Relaxed structures: FrAuCu2S2

In FrAuCu2S2, every Au atom was replaced by Ag, In or Hg. Each began in the structure of FrAuCu2S2, and the atoms and the lattice relaxed within its symmetry.

FrAuCu2S2 (C2/m), relaxed in BEEF-vdW (VASP):
{"group": "C2/m", "cell": {"a": 10.482, "b": 5.55, "c": 6.465, "beta": 90.46}, "sites": [["Au", "2d", 0, 0.5, 0.5], ["Cu", "4f", 0.25, 0.25, 0.5], ["Fr", "2a", 0, 0, 0], ["S", "4i", 0.1765, 0.5, 0.7327]]}

FrAuCu2S2 (C2/m), relaxed in r2SCAN (VASP):
{"group": "C2/m", "cell": {"a": 10.047, "b": 5.358, "c": 6.499, "beta": 90.48}, "sites": [["Au", "2d", 0, 0.5, 0.5], ["Cu", "4f", 0.25, 0.25, 0.5], ["Fr", "2a", 0, 0, 0], ["S", "4i", 0.1785, 0.5, 0.735]]}

FrAgCu2S2 (C2/m), relaxed in BEEF-vdW (VASP):
{"group": "C2/m", "cell": {"a": 10.195, "b": 5.559, "c": 6.732, "beta": 91.81}, "sites": [["Ag", "2d", 0, 0.5, 0.5], ["Cu", "4f", 0.25, 0.25, 0.5], ["Fr", "2a", 0, 0, 0], ["S", "4i", 0.1802, 0.5, 0.2693]]}

FrInCu2S2 (C2/m), relaxed in BEEF-vdW (VASP):
{"group": "C2/m", "cell": {"a": 10.465, "b": 5.257, "c": 7.689, "beta": 111.41}, "sites": [["Cu", "4f", 0.25, 0.25, 0.5], ["Fr", "2a", 0, 0, 0], ["In", "2d", 0, 0.5, 0.5], ["S", "4i", 0.2388, 0, 0.7221]]}

FrHgCu2S2 (C2/m), relaxed in BEEF-vdW (VASP):
{"group": "C2/m", "cell": {"a": 9.729, "b": 5.43, "c": 7.639, "beta": 108.11}, "sites": [["Cu", "4f", 0.25, 0.25, 0.5], ["Fr", "2a", 0, 0, 0], ["Hg", "2d", 0, 0.5, 0.5], ["S", "4i", 0.2483, 0.5, 0.2739]]}

FrHgCu2S2 (C2/m), relaxed in r2SCAN (VASP):
{"group": "C2/m", "cell": {"a": 9.233, "b": 5.287, "c": 7.753, "beta": 111.06}, "sites": [["Cu", "4f", 0.25, 0.25, 0.5], ["Fr", "2a", 0, 0, 0], ["Hg", "2d", 0, 0.5, 0.5], ["S", "4i", 0.2371, 0, 0.7152]]}

FrHgCu2S2 (C2/m), held on the lattice of FrAuCu2S2, relaxed in PBEsol (VASP):
{"group": "C2/m", "cell": {"a": 9.832, "b": 5.287, "c": 6.45, "beta": 90.32}, "sites": [["Cu", "4f", 0.25, 0.25, 0.5], ["Fr", "2a", 0, 0, 0], ["Hg", "2d", 0, 0.5, 0.5], ["S", "4i", 0.2187, 0.5, 0.7603]]}

FrHgCu2S2 (C2/m), held on the lattice of FrAuCu2S2, relaxed in BEEF-vdW (VASP):
{"group": "C2/m", "cell": {"a": 10.482, "b": 5.555, "c": 6.461, "beta": 90.36}, "sites": [["Cu", "4f", 0.25, 0.25, 0.5], ["Fr", "2a", 0, 0, 0], ["Hg", "2d", 0, 0.5, 0.5], ["S", "4i", 0.2199, 0.5, 0.7569]]}
